Relaxed point defects in Pt3InSn5 (Imm2)

Each is one defect in a periodic cell, named by the atoms that it adds and removes. Nearby atoms may have rearranged, and its site needn't be the most stable one. Unless it was free, the lattice is the bulk crystal's, which may come from another functional.

One interstitial H atom (HIn4Pt12Sn20), relaxed in r2SCAN with the lattice free:
37
Lattice="-4.4973 13.6103 0.023 -0.0648 -13.6213 6.4941 0.1473 27.2695 0.0584" pbc="T T T"
Pt -4.435 13.476 0.086
Pt 0.073 13.638 0.068
Sn -2.254 4.575 1.601
Sn -2.271 8.989 1.611
Sn 0.029 11.313 1.626
Sn -2.209 22.623 1.644
Sn -2.132 27.241 1.647
Sn -0.075 -2.387 1.674
In 0.022 6.78 1.653
Sn -4.451 15.855 1.66
Sn -2.189 18.2 1.653
In 0.093 20.425 1.688
Sn -4.395 29.541 1.697
Sn -2.143 13.633 1.765
Pt -2.239 2.283 3.2
Pt -2.293 11.295 3.24
Pt -2.264 6.776 3.301
Pt -2.158 15.92 3.314
Pt -2.194 20.423 3.34
Pt -2.215 24.941 3.28
In -2.153 0.014 4.758
Sn -0.013 11.322 4.825
Sn -0.052 -6.847 4.874
Sn -0.039 -2.239 4.873
Sn -2.254 4.492 4.894
Sn 0.021 6.798 4.904
Sn -2.274 9.051 4.901
Sn -4.451 15.857 4.903
Sn -2.168 18.147 4.945
Sn -2.19 22.706 4.937
Sn -4.372 29.42 4.939
In -2.196 13.595 4.957
H -3.178 -1.035 6.321
Pt -0.061 -4.553 6.476
Pt -4.523 4.468 6.501
Pt 0.029 4.524 6.511
Pt 0.011 9.084 6.51
